Relaxed point defects in TiFe (Pm-3m)

Each is one defect in a periodic cell, named by the atoms that it adds and removes. Nearby atoms may have rearranged, and its site needn't be the most stable one. Unless it was free, the lattice is the bulk crystal's, which may come from another functional.

One interstitial O atom (Fe27OTi27), relaxed in r2SCAN with the lattice free:
55
Lattice="8.8108 0 0 0 8.8108 0 8.8108 8.8108 8.9104" pbc="T T T"
Fe 1.471 1.485 1.147
Fe 4.413 1.485 1.454
Fe 7.339 1.485 1.454
Fe 1.471 4.428 1.454
Fe 4.408 4.422 1.478
Fe 7.344 4.422 1.478
Fe 1.471 7.353 1.454
Fe 4.408 7.359 1.478
Fe 7.344 7.359 1.478
Ti 2.932 2.946 2.956
Ti 8.821 2.946 2.956
Ti 5.876 2.952 2.956
Ti 2.938 5.891 2.956
Ti 5.876 5.891 2.956
Ti 8.814 5.891 2.956
Ti 2.932 8.835 2.956
Ti 5.876 8.829 2.956
Ti 8.821 8.835 2.956
O 10.281 10.296 2.956
Fe 4.408 4.422 4.434
Fe 7.344 4.422 4.434
Fe 4.408 7.359 4.434
Fe 7.344 7.359 4.434
Fe 10.281 4.428 4.457
Fe 10.281 7.353 4.457
Fe 4.413 10.296 4.457
Fe 7.339 10.296 4.457
Fe 10.281 10.296 4.765
Ti 5.876 5.89 5.921
Ti 8.809 5.89 5.925
Ti 11.754 5.89 5.925
Ti 5.876 8.823 5.925
Ti 5.876 11.769 5.925
Ti 8.804 8.818 5.952
Ti 11.759 8.818 5.952
Ti 8.804 11.773 5.952
Ti 11.759 11.773 5.952
Fe 7.334 7.348 7.411
Fe 10.281 7.344 7.411
Fe 13.229 7.348 7.411
Fe 7.329 10.296 7.411
Fe 10.281 10.296 7.411
Fe 13.234 10.296 7.411
Fe 7.334 13.244 7.411
Fe 10.281 13.248 7.411
Fe 13.229 13.244 7.411
Ti 8.804 8.818 8.869
Ti 11.759 8.818 8.869
Ti 14.687 8.823 8.897
Ti 8.804 11.773 8.869
Ti 11.759 11.773 8.869
Ti 14.687 11.769 8.897
Ti 8.809 14.701 8.897
Ti 11.754 14.701 8.897
Ti 14.687 14.701 8.9
